Relaxed point defects in MgSnO3 (R-3)

Each is one defect in a periodic cell, named by the atoms that it adds and removes. Nearby atoms may have rearranged, and its site needn't be the most stable one. Unless it was free, the lattice is the bulk crystal's, which may come from another functional.

Mn in place of one Sn atom (Mg16MnO48Sn15, charge +3), loosely relaxed in r2SCAN:
80
Lattice="-5.2654 -9.12 0 -10.5309 0 0 -5.2654 -3.04 -9.4013" pbc="T T T"
Sn -15.796 -9.12 -9.108
Sn -10.541 -9.119 -9.13
Sn -13.16 -4.553 -9.131
Sn -7.894 -4.573 -9.13
O -9.763 -7.458 -8.262
O -12.11 -6.056 -8.264
O -9.722 -4.725 -8.264
O -14.748 -10.633 -8.238
O -9.485 -10.609 -8.232
O -17.631 -9.272 -8.238
O -12.347 -9.301 -8.221
O -15.009 -7.454 -8.239
O -6.832 -6.046 -8.221
O -14.977 -4.721 -8.232
O -12.411 -2.898 -8.222
O -7.131 -2.914 -8.231
Mg -13.16 -7.61 -7.394
Mg -7.891 -7.594 -7.394
Mg -10.538 -3.039 -7.394
Mg -5.264 -3.039 -7.388
Mg -10.531 -6.079 -6.774
Mg -18.428 -10.623 -6.742
Mg -13.176 -10.645 -6.74
Mg -15.786 -6.088 -6.745
O -16.564 -10.796 -5.852
O -13.962 -8.946 -5.851
O -16.864 -7.615 -5.85
O -11.614 -7.579 -5.866
O -8.689 -6.265 -5.865
O -11.289 -4.392 -5.866
O -11.232 -10.864 -5.79
O -8.726 -9.015 -5.814
O -13.978 -6.173 -5.812
O -6.031 -4.29 -5.779
O -14.327 -3.081 -5.786
O -8.893 -3.048 -5.816
Sn -15.797 -9.119 -4.98
Sn -10.578 -9.087 -5.032
Sn -7.905 -4.614 -5.03
Sn -13.107 -4.535 -5.03
Sn -13.188 -7.585 -4.419
Sn -7.9 -7.626 -4.419
Sn -10.509 -3.026 -4.419
Mn -5.264 -3.041 -4.434
O -4.436 -4.297 -3.66
O -6.772 -3.121 -3.669
O -4.593 -1.69 -3.663
O -12.079 -9.111 -3.56
O -7.132 -5.901 -3.559
O -12.384 -3.221 -3.559
O -6.847 -9.114 -3.535
O -9.731 -7.847 -3.532
O -15.002 -7.75 -3.534
O -12.463 -5.889 -3.531
O -9.4 -4.501 -3.532
O -9.745 -1.37 -3.534
Mg -10.532 -6.08 -2.672
Mg -5.324 -6.135 -2.629
Mg -2.557 -1.543 -2.629
Mg -7.914 -1.443 -2.632
Mg -15.796 -9.12 -2.014
Mg -10.563 -9.033 -1.948
Mg -13.073 -4.574 -1.945
Mg -7.959 -4.634 -1.943
O -8.678 -9.297 -1.192
O -13.929 -9.25 -1.157
O -11.378 -7.397 -1.163
O -6.09 -7.439 -1.157
O -8.969 -6.157 -1.162
O -14.242 -6.077 -1.192
O -11.247 -4.692 -1.163
O -6.056 -4.687 -1.214
O -8.673 -2.869 -1.193
O -3.446 -2.902 -1.215
O -11.576 -1.554 -1.158
O -6.296 -1.532 -1.216
Sn -13.188 -7.578 -0.265
Sn -7.907 -7.635 -0.263
Sn -10.5 -3.031 -0.265
Sn -5.265 -3.041 -0.297

Mn in place of one Sn atom (Mg16MnO48Sn15, charge +1, atomic moments summing to 2 μB), loosely relaxed in r2SCAN:
80
Lattice="-5.2654 -9.12 0 -10.5309 0 0 -5.2654 -3.04 -9.4013" pbc="T T T"
Sn -15.798 -9.12 -9.112
Sn -10.543 -9.116 -9.137
Sn -13.156 -4.552 -9.137
Sn -7.895 -4.574 -9.134
O -12.111 -6.056 -8.25
O -14.75 -10.633 -8.24
O -9.489 -10.61 -8.244
O -17.631 -9.269 -8.24
O -12.355 -9.296 -8.231
O -15.008 -7.456 -8.242
O -9.764 -7.459 -8.247
O -6.834 -6.053 -8.228
O -14.976 -4.719 -8.244
O -9.722 -4.723 -8.247
O -12.406 -2.892 -8.229
O -7.13 -2.913 -8.242
Mg -13.155 -7.605 -7.375
Mg -7.899 -7.591 -7.375
Mg -10.539 -3.045 -7.374
Mg -5.267 -3.041 -7.362
Mg -13.168 -10.65 -6.728
Mg -18.438 -10.628 -6.729
Mg -15.784 -6.078 -6.729
Mg -10.534 -6.079 -6.733
O -16.566 -10.79 -5.856
O -13.966 -8.953 -5.855
O -16.856 -7.618 -5.855
O -8.669 -6.223 -5.85
O -11.286 -10.856 -5.828
O -8.726 -8.98 -5.838
O -11.583 -7.624 -5.849
O -13.943 -6.194 -5.842
O -11.344 -4.395 -5.849
O -6.014 -4.349 -5.826
O -8.921 -3.066 -5.837
O -14.293 -3.035 -5.829
Sn -10.557 -9.158 -4.977
Sn -15.797 -9.12 -4.973
Sn -7.851 -4.568 -4.982
Sn -13.186 -4.518 -4.975
Mn -5.265 -3.039 -4.509
Sn -13.168 -7.585 -4.424
Sn -7.906 -7.612 -4.423
Sn -10.517 -3.041 -4.423
O -6.866 -3.125 -3.661
O -4.375 -4.379 -3.65
O -4.542 -1.604 -3.65
O -12.099 -9.09 -3.536
O -6.855 -9.116 -3.542
O -9.727 -7.827 -3.522
O -14.997 -7.743 -3.544
O -12.445 -5.901 -3.522
O -7.141 -5.93 -3.537
O -9.416 -4.511 -3.524
O -12.351 -3.214 -3.536
O -9.74 -1.377 -3.543
Mg -10.532 -6.081 -2.672
Mg -5.29 -6.056 -2.686
Mg -2.636 -1.554 -2.679
Mg -7.869 -1.503 -2.681
Mg -15.797 -9.118 -2.028
Mg -10.564 -9.069 -1.979
Mg -13.106 -4.554 -1.981
Mg -7.928 -4.619 -1.976
O -13.929 -9.254 -1.164
O -8.685 -9.288 -1.184
O -11.364 -7.413 -1.156
O -6.087 -7.434 -1.166
O -14.232 -6.075 -1.186
O -8.964 -6.137 -1.156
O -11.269 -4.695 -1.159
O -6.055 -4.692 -1.177
O -8.678 -2.88 -1.187
O -3.438 -2.896 -1.171
O -11.58 -1.55 -1.164
O -6.303 -1.531 -1.178
Sn -13.185 -7.582 -0.27
Sn -7.903 -7.627 -0.269
Sn -10.509 -3.032 -0.27
Sn -5.264 -3.04 -0.283

Mn in place of one Sn atom (Mg16MnO48Sn15, charge -1, atomic moments summing to 3.9 μB), loosely relaxed in r2SCAN:
80
Lattice="-5.2654 -9.12 0 -10.5309 0 0 -5.2654 -3.04 -9.4013" pbc="T T T"
Sn -15.799 -9.12 -9.136
Sn -10.531 -9.128 -9.126
Sn -13.164 -4.56 -9.135
Sn -7.894 -4.562 -9.133
O -12.364 -9.274 -8.251
O -15.017 -7.459 -8.253
O -6.849 -6.083 -8.273
O -14.984 -4.72 -8.252
O -14.753 -10.618 -8.241
O -9.485 -10.627 -8.229
O -17.62 -9.279 -8.241
O -9.76 -7.46 -8.241
O -12.112 -6.062 -8.243
O -9.723 -4.72 -8.239
O -12.406 -2.903 -8.218
O -7.134 -2.898 -8.248
Mg -13.158 -7.599 -7.368
Mg -7.904 -7.598 -7.368
Mg -10.536 -3.042 -7.367
Mg -5.295 -3.047 -7.291
Mg -18.454 -10.64 -6.706
Mg -13.164 -10.638 -6.725
Mg -15.799 -6.087 -6.741
Mg -10.536 -6.083 -6.707
O -16.577 -10.782 -5.858
O -11.34 -10.796 -5.881
O -13.983 -8.953 -5.869
O -8.713 -8.95 -5.869
O -16.852 -7.626 -5.869
O -11.573 -7.646 -5.855
O -13.929 -6.217 -5.87
O -8.665 -6.2 -5.861
O -6.075 -4.442 -5.945
O -8.955 -3.062 -5.863
O -11.379 -4.398 -5.848
O -14.283 -3.012 -5.777
Sn -10.537 -9.195 -4.961
Sn -15.801 -9.119 -4.969
Sn -7.822 -4.533 -4.989
Sn -13.225 -4.533 -4.94
Mn -5.254 -3.047 -4.462
Sn -13.151 -7.591 -4.436
Sn -7.92 -7.59 -4.437
Sn -10.526 -3.053 -4.433
O -6.955 -3.202 -3.582
O -12.131 -9.089 -3.529
O -6.851 -9.093 -3.545
O -14.985 -7.755 -3.546
O -9.736 -7.737 -3.546
O -12.39 -5.932 -3.535
O -7.121 -5.946 -3.537
O -9.434 -4.52 -3.54
O -4.227 -4.522 -3.54
O -12.339 -3.195 -3.522
O -9.742 -1.383 -3.548
O -4.511 -1.346 -3.528
Mg -10.523 -6.069 -2.684
Mg -5.256 -6.046 -2.699
Mg -7.846 -1.548 -2.706
Mg -2.679 -1.524 -2.705
Mg -10.522 -9.127 -2.055
Mg -15.792 -9.118 -2.034
Mg -13.18 -4.556 -2.037
Mg -7.875 -4.571 -2.048
O -13.935 -9.261 -1.158
O -8.672 -9.26 -1.158
O -11.34 -7.448 -1.151
O -6.073 -7.441 -1.16
O -14.212 -6.102 -1.151
O -8.948 -6.101 -1.164
O -11.298 -4.704 -1.174
O -6.039 -4.708 -1.151
O -8.692 -2.887 -1.179
O -3.438 -2.878 -1.154
O -11.577 -1.537 -1.166
O -6.317 -1.533 -1.147
Sn -13.166 -7.605 -0.26
Sn -7.899 -7.603 -0.272
Sn -10.525 -3.039 -0.287
Sn -5.264 -3.041 -0.277

Mn in place of one Sn atom (Mg16MnO48Sn15, charge -3, atomic moments summing to 4 μB), loosely relaxed in r2SCAN:
80
Lattice="-5.2654 -9.12 0 -10.5309 0 0 -5.2654 -3.04 -9.4013" pbc="T T T"
Sn -15.797 -9.12 -9.13
Sn -10.527 -9.127 -9.115
Sn -13.172 -4.559 -9.116
Sn -7.894 -4.551 -9.114
O -12.378 -9.254 -8.265
O -6.856 -6.093 -8.268
O -12.357 -2.891 -8.269
O -14.747 -10.625 -8.241
O -9.473 -10.635 -8.246
O -17.626 -9.275 -8.24
O -15.018 -7.456 -8.241
O -9.753 -7.451 -8.237
O -12.109 -6.068 -8.237
O -15.003 -4.717 -8.245
O -9.733 -4.718 -8.236
O -7.117 -2.884 -8.243
Mg -13.159 -7.596 -7.359
Mg -7.904 -7.598 -7.359
Mg -10.53 -3.045 -7.359
Mg -5.264 -3.041 -7.202
Mg -18.429 -10.645 -6.736
Mg -13.158 -10.636 -6.734
Mg -15.802 -6.078 -6.735
Mg -10.531 -6.079 -6.703
O -16.568 -10.781 -5.872
O -11.351 -10.75 -5.928
O -13.973 -8.958 -5.871
O -8.698 -8.949 -5.88
O -16.849 -7.622 -5.87
O -11.565 -7.642 -5.861
O -13.931 -6.236 -5.878
O -8.659 -6.196 -5.862
O -6.078 -4.458 -5.931
O -11.368 -4.404 -5.862
O -8.965 -3.057 -5.878
O -14.162 -3.035 -5.934
Sn -10.528 -9.213 -4.975
Sn -15.796 -9.122 -4.977
Sn -13.247 -4.512 -4.976
Sn -7.818 -4.509 -4.976
Sn -13.138 -7.585 -4.433
Sn -7.925 -7.588 -4.432
Sn -10.531 -3.068 -4.433
Mn -5.268 -3.039 -4.27
O -9.745 -7.726 -3.556
O -12.353 -5.935 -3.556
O -9.497 -4.575 -3.557
O -12.131 -9.101 -3.53
O -6.847 -9.09 -3.543
O -14.979 -7.764 -3.542
O -7.115 -5.955 -3.53
O -4.149 -4.611 -3.504
O -12.347 -3.183 -3.527
O -7.183 -3.221 -3.502
O -9.766 -1.384 -3.542
O -4.464 -1.287 -3.503
Mg -10.532 -6.08 -2.682
Mg -5.25 -6.058 -2.692
Mg -7.887 -1.544 -2.691
Mg -2.659 -1.516 -2.691
Mg -10.518 -9.127 -2.069
Mg -13.177 -4.567 -2.068
Mg -7.899 -4.544 -2.068
Mg -15.797 -9.119 -2.041
O -13.947 -9.272 -1.168
O -8.678 -9.257 -1.151
O -11.329 -7.446 -1.171
O -6.059 -7.444 -1.168
O -14.207 -6.097 -1.15
O -8.951 -6.086 -1.169
O -11.314 -4.708 -1.169
O -6.044 -4.713 -1.156
O -3.428 -2.879 -1.157
O -11.586 -1.524 -1.167
O -6.325 -1.529 -1.156
O -8.707 -2.889 -1.15
Sn -13.162 -7.607 -0.284
Sn -7.893 -7.595 -0.284
Sn -10.539 -3.037 -0.284
Sn -5.265 -3.04 -0.289

Mn in place of one Sn atom (Mg16MnO48Sn15, charge -2, atomic moments summing to 4.7 μB), relaxed in r2SCAN:
80
Lattice="-5.2654 -9.12 0 -10.5309 0 0 -5.2654 -3.04 -9.4013" pbc="T T T"
Sn -15.796 -9.12 -9.142
Sn -10.527 -9.127 -9.125
Sn -13.173 -4.558 -9.125
Sn -7.893 -4.553 -9.125
O -12.372 -9.256 -8.272
O -6.859 -6.087 -8.275
O -12.363 -2.896 -8.27
O -14.75 -10.616 -8.246
O -9.474 -10.623 -8.248
O -17.615 -9.277 -8.246
O -15.024 -7.464 -8.246
O -9.758 -7.457 -8.242
O -12.111 -6.059 -8.244
O -14.994 -4.723 -8.249
O -9.724 -4.72 -8.243
O -7.126 -2.891 -8.248
Mg -13.158 -7.596 -7.362
Mg -7.903 -7.598 -7.363
Mg -10.529 -3.045 -7.362
Mg -5.268 -3.041 -7.202
Mg -18.431 -10.647 -6.723
Mg -13.16 -10.637 -6.724
Mg -15.801 -6.078 -6.725
Mg -10.531 -6.079 -6.694
O -16.563 -10.775 -5.87
O -11.348 -10.743 -5.936
O -13.981 -8.957 -5.87
O -8.701 -8.945 -5.88
O -16.846 -7.629 -5.871
O -11.566 -7.646 -5.863
O -13.927 -6.235 -5.879
O -8.657 -6.194 -5.862
O -6.087 -4.458 -5.939
O -11.372 -4.401 -5.863
O -8.967 -3.061 -5.878
O -14.164 -3.041 -5.93
Sn -10.53 -9.214 -4.97
Sn -15.797 -9.12 -4.967
Sn -13.246 -4.515 -4.969
Sn -7.816 -4.51 -4.97
Sn -13.14 -7.585 -4.44
Sn -7.924 -7.587 -4.441
Sn -10.531 -3.068 -4.44
Mn -5.261 -3.038 -4.273
O -9.739 -7.727 -3.558
O -12.356 -5.941 -3.557
O -9.5 -4.569 -3.558
O -12.134 -9.092 -3.528
O -6.848 -9.084 -3.543
O -14.974 -7.767 -3.542
O -7.121 -5.961 -3.528
O -4.147 -4.609 -3.5
O -12.338 -3.185 -3.527
O -7.184 -3.224 -3.5
O -9.772 -1.387 -3.541
O -4.467 -1.284 -3.5
Mg -10.531 -6.079 -2.693
Mg -5.251 -6.058 -2.702
Mg -7.886 -1.545 -2.702
Mg -2.659 -1.517 -2.702
Mg -10.518 -9.125 -2.066
Mg -13.176 -4.568 -2.065
Mg -7.899 -4.544 -2.067
Mg -15.796 -9.119 -2.036
O -13.942 -9.265 -1.162
O -11.337 -7.443 -1.164
O -6.067 -7.442 -1.161
O -8.949 -6.096 -1.165
O -11.306 -4.703 -1.166
O -6.037 -4.708 -1.152
O -3.436 -2.875 -1.153
O -11.583 -1.532 -1.163
O -6.323 -1.537 -1.151
O -8.671 -9.25 -1.147
O -14.205 -6.106 -1.146
O -8.717 -2.886 -1.146
Sn -13.162 -7.608 -0.272
Sn -7.892 -7.594 -0.273
Sn -10.539 -3.037 -0.273
Sn -5.265 -3.04 -0.28

Mn in place of one Sn atom (Mg16MnO48Sn15, charge +2, atomic moments summing to 1.1 μB), loosely relaxed in r2SCAN:
80
Lattice="-5.2654 -9.12 0 -10.5309 0 0 -5.2654 -3.04 -9.4013" pbc="T T T"
Sn -15.8 -9.122 -9.106
Sn -10.549 -9.117 -9.127
Sn -7.9 -4.572 -9.13
Sn -13.162 -4.549 -9.138
O -9.768 -7.455 -8.25
O -12.117 -6.051 -8.252
O -9.727 -4.726 -8.258
O -14.754 -10.634 -8.236
O -9.49 -10.609 -8.236
O -17.635 -9.267 -8.24
O -12.358 -9.298 -8.222
O -15.012 -7.454 -8.24
O -6.838 -6.052 -8.229
O -14.982 -4.715 -8.241
O -12.412 -2.894 -8.223
O -7.137 -2.915 -8.236
Mg -13.162 -7.605 -7.382
Mg -7.899 -7.591 -7.379
Mg -10.54 -3.042 -7.38
Mg -5.276 -3.032 -7.372
Mg -10.532 -6.075 -6.751
Mg -18.438 -10.618 -6.736
Mg -13.172 -10.648 -6.723
Mg -15.793 -6.079 -6.738
O -16.574 -10.793 -5.851
O -16.865 -7.615 -5.851
O -11.607 -7.591 -5.855
O -8.677 -6.233 -5.853
O -11.323 -4.392 -5.855
O -11.272 -10.843 -5.825
O -8.733 -8.992 -5.828
O -13.97 -8.948 -5.848
O -13.971 -6.183 -5.823
O -6.025 -4.314 -5.813
O -14.313 -3.053 -5.805
O -8.916 -3.062 -5.825
Sn -15.803 -9.118 -4.975
Sn -10.578 -9.119 -5.012
Sn -7.869 -4.583 -4.99
Sn -13.15 -4.532 -5.003
Mn -5.229 -3.038 -4.475
Sn -13.187 -7.586 -4.417
Sn -7.909 -7.617 -4.419
Sn -10.516 -3.032 -4.421
O -4.42 -4.365 -3.671
O -6.828 -3.108 -3.69
O -4.584 -1.66 -3.645
O -12.09 -9.092 -3.547
O -6.856 -9.115 -3.539
O -9.735 -7.841 -3.529
O -15.007 -7.745 -3.534
O -12.46 -5.893 -3.524
O -7.143 -5.923 -3.539
O -9.414 -4.503 -3.523
O -12.38 -3.218 -3.546
O -9.747 -1.373 -3.537
Mg -10.533 -6.082 -2.671
Mg -7.883 -1.482 -2.674
Mg -5.32 -6.102 -2.641
Mg -2.588 -1.542 -2.645
Mg -15.795 -9.12 -2.018
Mg -10.57 -9.049 -1.963
Mg -7.95 -4.635 -1.951
Mg -13.083 -4.573 -1.949
O -13.929 -9.25 -1.163
O -8.686 -9.295 -1.189
O -11.376 -7.404 -1.158
O -6.091 -7.441 -1.154
O -8.973 -6.154 -1.157
O -14.242 -6.074 -1.184
O -11.257 -4.693 -1.158
O -6.065 -4.695 -1.182
O -8.677 -2.876 -1.193
O -3.45 -2.905 -1.2
O -11.585 -1.556 -1.164
O -6.305 -1.533 -1.196
Sn -13.191 -7.58 -0.266
Sn -7.91 -7.634 -0.261
Sn -10.504 -3.03 -0.267
Sn -5.274 -3.042 -0.289

Mn in place of one Sn atom (Mg38MnO114Sn37, atomic moments summing to 2.9 μB), relaxed in r2SCAN:
190
Lattice="7.8981 10.64 4.7007 13.1636 -1.52 -4.7007 -5.2654 12.16 -4.7007" pbc="T T T"
O 8.711 8.961 -8.239
O 6.039 10.775 -8.24
O 8.946 12.182 -8.239
Mg 7.898 10.639 -7.354
Mg 7.908 7.606 -6.726
Mg 5.267 12.147 -6.726
Mg 10.52 12.164 -6.726
O 9.721 4.727 -5.862
O 6.847 6.068 -5.863
O 12.107 6.067 -5.856
O 4.521 7.49 -5.857
O 9.754 7.471 -5.86
O 1.835 9.281 -5.855
O 12.315 9.289 -5.857
O 4.227 10.615 -5.86
O 1.868 12.018 -5.862
O 12.383 12.014 -5.863
O 4.466 13.835 -5.863
O 9.714 13.831 -5.86
O 6.86 15.138 -5.858
O 12.107 15.172 -5.863
O 9.754 16.57 -5.855
O 7.159 9.316 -5.829
O 9.415 10.66 -5.83
O 7.122 11.942 -5.829
Sn 7.893 4.566 -4.974
Sn 13.158 4.562 -4.972
Sn 0.006 9.123 -4.972
Sn 5.328 9.154 -4.959
Sn 10.47 9.156 -4.959
Sn 7.897 13.608 -4.96
Sn 2.641 13.68 -4.974
Sn 13.161 13.672 -4.974
Sn 10.531 18.233 -4.972
Mn 7.899 10.639 -4.548
Sn 13.164 1.52 -4.432
Sn 5.264 6.093 -4.433
Sn 10.524 6.091 -4.429
Sn -2.631 10.639 -4.432
Sn 2.647 10.64 -4.428
Sn 13.154 10.63 -4.433
Sn 5.279 15.194 -4.433
Sn 10.525 15.186 -4.429
Sn 13.163 19.759 -4.432
O 8.844 9.27 -3.617
O 6.24 10.506 -3.618
O 8.613 12.143 -3.618
O 8.951 0.022 -3.541
O 11.346 1.35 -3.531
O 8.672 3.187 -3.543
O 13.935 3.181 -3.544
O 6.313 4.588 -3.543
O 11.578 4.586 -3.539
O 3.436 5.925 -3.55
O 8.698 5.939 -3.546
O 13.966 5.921 -3.542
O 0.778 7.744 -3.542
O 6.037 7.747 -3.532
O 11.254 7.764 -3.525
O -1.578 9.141 -3.544
O 14.213 9.132 -3.549
O 3.731 9.172 -3.524
O 0.816 10.48 -3.539
O 11.334 10.474 -3.532
O -1.87 12.298 -3.531
O 3.428 12.297 -3.546
O 13.932 12.292 -3.544
O 1.058 13.696 -3.542
O 6.324 13.698 -3.531
O 11.57 13.683 -3.545
O -1.823 15.036 -3.541
O 3.45 15.038 -3.544
O 8.711 14.983 -3.525
O 13.966 15.035 -3.543
O 6.047 16.861 -3.55
O 11.302 16.852 -3.54
O 16.567 16.86 -3.541
O 8.951 18.254 -3.541
O 14.22 18.27 -3.53
O 11.339 19.596 -3.544
Mg 5.266 3.043 -2.676
Mg 10.533 3.035 -2.673
Mg 15.793 3.037 -2.673
Mg -2.633 7.604 -2.673
Mg 2.642 7.613 -2.678
Mg 13.148 7.6 -2.677
Mg 7.895 7.653 -2.7
Mg 5.314 12.136 -2.7
Mg 10.487 12.13 -2.7
Mg -0.004 12.16 -2.673
Mg 15.793 12.158 -2.676
Mg 2.636 16.717 -2.676
Mg 7.906 16.705 -2.678
Mg 13.167 16.723 -2.673
Mg 10.535 21.278 -2.673
Mg 5.27 0 -2.03
Mg 13.16 4.544 -2.024
Mg 2.631 4.564 -2.034
Mg 7.899 4.571 -2.031
Mg -0.011 9.13 -2.024
Mg 5.276 9.098 -2.014
Mg 10.543 9.139 -2.014
Mg 15.794 9.115 -2.034
Mg 2.643 13.673 -2.031
Mg 7.875 13.68 -2.014
Mg 13.153 13.674 -2.031
Mg 18.427 13.683 -2.03
Mg -0.001 18.235 -2.029
Mg 5.271 18.239 -2.034
Mg 10.547 18.244 -2.024
O 4.457 1.679 -1.16
O 1.582 3.019 -1.164
O 6.85 3.019 -1.162
O -0.776 4.42 -1.161
O 4.49 4.416 -1.162
O 9.766 4.418 -1.166
O 1.819 6.243 -1.163
O 7.085 6.246 -1.162
O 12.354 6.236 -1.166
O 17.622 6.237 -1.161
O 4.211 7.574 -1.161
O 9.476 7.595 -1.179
O 14.745 7.572 -1.164
O 1.858 8.982 -1.166
O 7.121 8.977 -1.158
O 12.396 8.979 -1.161
O 17.655 8.979 -1.163
O 4.474 10.795 -1.178
O 9.727 10.797 -1.158
O 14.992 10.8 -1.163
O 1.577 12.132 -1.166
O 6.848 12.143 -1.159
O 12.11 12.131 -1.163
O 17.379 12.139 -1.161
O 4.5 13.541 -1.162
O 9.746 13.528 -1.178
O 15.021 13.542 -1.161
O 1.824 15.357 -1.162
O 7.088 15.365 -1.161
O 12.353 15.368 -1.166
O 4.213 16.702 -1.163
O 9.484 16.699 -1.167
O 1.859 18.1 -1.16
O 7.131 18.103 -1.163
O 4.458 19.919 -1.163
O 6.85 21.26 -1.162
Sn 2.631 1.519 -0.271
Sn 5.265 6.074 -0.271
Sn 10.527 6.086 -0.283
Sn 2.64 10.64 -0.283
Sn 7.898 10.639 -0.284
Sn 13.169 10.641 -0.271
Sn 18.43 10.638 -0.271
Sn 5.261 15.203 -0.271
Sn 10.527 15.193 -0.283
Sn 2.633 19.761 -0.271
Sn 5.27 3.035 0.27
Sn 2.628 7.599 0.269
Sn 7.897 7.598 0.264
Sn 13.167 7.595 0.27
Sn 5.266 12.161 0.264
Sn 10.533 12.158 0.264
Sn 15.799 12.164 0.27
Sn 2.628 16.718 0.27
Sn 7.901 16.724 0.269
O 3.44 11.996 1.15
O 11.303 13.822 1.15
O 6.039 4.696 1.16
O 3.681 6.1 1.161
O 8.953 6.1 1.15
O 6.072 7.436 1.159
O 11.338 7.44 1.152
O 3.408 9.26 1.152
O 8.671 9.259 1.154
O 13.939 9.256 1.16
O 6.317 10.661 1.155
O 11.586 10.66 1.159
O 8.707 11.999 1.154
O 13.975 12.001 1.16
O 6.038 13.822 1.158
O 3.681 15.222 1.161
O 8.949 15.219 1.153
O 6.076 16.562 1.16
Mg 5.266 9.119 2.024
Mg 10.531 9.12 2.024
Mg 7.898 13.679 2.024
Mg 7.898 10.639 2.665
O 6.847 9.098 3.538
O 9.758 10.499 3.538
O 7.09 12.32 3.538
